Relaxed structures from a DFT study of atomic Br adsorbed on Mo(110) precovered with 6.2 Br per nm²

They can include metastable forms and reference structures, such as a clean host or a free molecule. Learned potentials proposed many of the starting structures, and made any amorphous part.

A slab (Br8Mo64), relaxed in rev-vdW-DF2 with the first 32 atoms held:
72
Lattice="10.9074 0 0 -3.6358 10.2836 0 0 0 22.5" pbc="T T F"
Mo 0 0 6
Mo 2.727 0 6
Mo 5.454 0 6
Mo 8.181 0 6
Mo -0.909 2.571 6
Mo 1.818 2.571 6
Mo 4.545 2.571 6
Mo 7.272 2.571 6
Mo -1.818 5.142 6
Mo 0.909 5.142 6
Mo 3.636 5.142 6
Mo 6.363 5.142 6
Mo -2.727 7.713 6
Mo 0 7.713 6
Mo 2.727 7.713 6
Mo 5.454 7.713 6
Mo 0.909 1.285 8.226
Mo 3.636 1.285 8.226
Mo 6.363 1.285 8.226
Mo 9.089 1.285 8.226
Mo 0 3.856 8.226
Mo 2.727 3.856 8.226
Mo 5.454 3.856 8.226
Mo 8.181 3.856 8.226
Mo -0.909 6.427 8.226
Mo 1.818 6.427 8.226
Mo 4.545 6.427 8.226
Mo 7.272 6.427 8.226
Mo -1.818 8.998 8.226
Mo 0.909 8.998 8.226
Mo 3.636 8.998 8.226
Mo 6.363 8.998 8.226
Mo 10.892 0.011 10.449
Mo 1.834 2.559 10.449
Mo -1.801 5.131 10.448
Mo 3.62 5.153 10.449
Mo -0.015 7.725 10.449
Mo 5.47 7.701 10.448
Mo 1.834 10.273 10.448
Mo 2.728 0 10.475
Mo 8.181 0 10.475
Mo -0.909 2.572 10.475
Mo 4.545 2.572 10.475
Mo 7.257 2.582 10.45
Mo 0.91 5.142 10.475
Mo 6.363 5.142 10.475
Mo -2.727 7.713 10.475
Mo 2.727 7.713 10.475
Mo 3.687 1.25 12.547
Mo 9.041 1.321 12.547
Mo 0.051 3.822 12.546
Mo 5.403 3.893 12.547
Mo 7.323 6.391 12.547
Mo 1.768 6.465 12.547
Mo -1.869 9.035 12.547
Mo 3.687 8.964 12.546
Mo 0.909 1.287 12.743
Mo 6.362 1.285 12.743
Mo 2.726 3.857 12.744
Mo 8.18 3.859 12.744
Mo -0.91 6.427 12.743
Mo 4.545 6.429 12.743
Mo 0.909 8.999 12.745
Mo 6.362 9.001 12.744
Br 10.126 0.554 14.787
Br 2.603 2.017 14.786
Br 6.491 3.124 14.785
Br -1.033 4.587 14.786
Br 2.854 5.696 14.785
Br 6.238 7.159 14.785
Br -0.783 8.267 14.785
Br 2.603 9.73 14.785

A slab (Br8Mo64), relaxed in rev-vdW-DF2 with the first 32 atoms held:
72
Lattice="10.9074 0 0 -3.6358 10.2836 0 0 0 22.5" pbc="T T F"
Mo 0 0 6
Mo 2.727 0 6
Mo 5.454 0 6
Mo 8.181 0 6
Mo -0.909 2.571 6
Mo 1.818 2.571 6
Mo 4.545 2.571 6
Mo 7.272 2.571 6
Mo -1.818 5.142 6
Mo 0.909 5.142 6
Mo 3.636 5.142 6
Mo 6.363 5.142 6
Mo -2.727 7.713 6
Mo 0 7.713 6
Mo 2.727 7.713 6
Mo 5.454 7.713 6
Mo 0.909 1.285 8.226
Mo 3.636 1.285 8.226
Mo 6.363 1.285 8.226
Mo 9.089 1.285 8.226
Mo 0 3.856 8.226
Mo 2.727 3.856 8.226
Mo 5.454 3.856 8.226
Mo 8.181 3.856 8.226
Mo -0.909 6.427 8.226
Mo 1.818 6.427 8.226
Mo 4.545 6.427 8.226
Mo 7.272 6.427 8.226
Mo -1.818 8.998 8.226
Mo 0.909 8.998 8.226
Mo 3.636 8.998 8.226
Mo 6.363 8.998 8.226
Mo 1.843 2.57 10.416
Mo -1.817 5.146 10.449
Mo -0.03 7.729 10.425
Mo 5.459 7.704 10.449
Mo -0.907 10.269 10.43
Mo 1.811 10.277 10.449
Mo 8.195 0.002 10.49
Mo 10.899 0.013 10.453
Mo 4.54 2.571 10.457
Mo 7.277 2.567 10.482
Mo 9.986 2.575 10.502
Mo 0.909 5.137 10.48
Mo 3.629 5.134 10.491
Mo 6.357 5.143 10.464
Mo 2.726 7.719 10.469
Mo 8.17 7.709 10.465
Mo 1.739 6.515 12.525
Mo -1.82 9.008 12.521
Mo 6.365 1.245 12.611
Mo 0.923 1.288 12.615
Mo 3.616 1.319 12.561
Mo 0.124 3.8 12.577
Mo 5.441 3.828 12.588
Mo 7.298 6.378 12.579
Mo 3.684 8.953 12.596
Mo 9.095 1.277 12.687
Mo 8.138 3.934 12.697
Mo 4.534 6.44 12.734
Mo -0.924 6.453 12.719
Mo 0.901 9.026 12.728
Mo 6.314 9.008 12.721
Mo 2.711 3.888 12.783
Br 7.666 2.291 14.748
Br 10.618 0.427 14.783
Br 4.025 2.666 14.778
Br -0.902 4.731 14.765
Br 2.769 5.804 14.769
Br 6.201 7.165 14.786
Br -0.826 8.289 14.798
Br 2.498 9.482 14.841
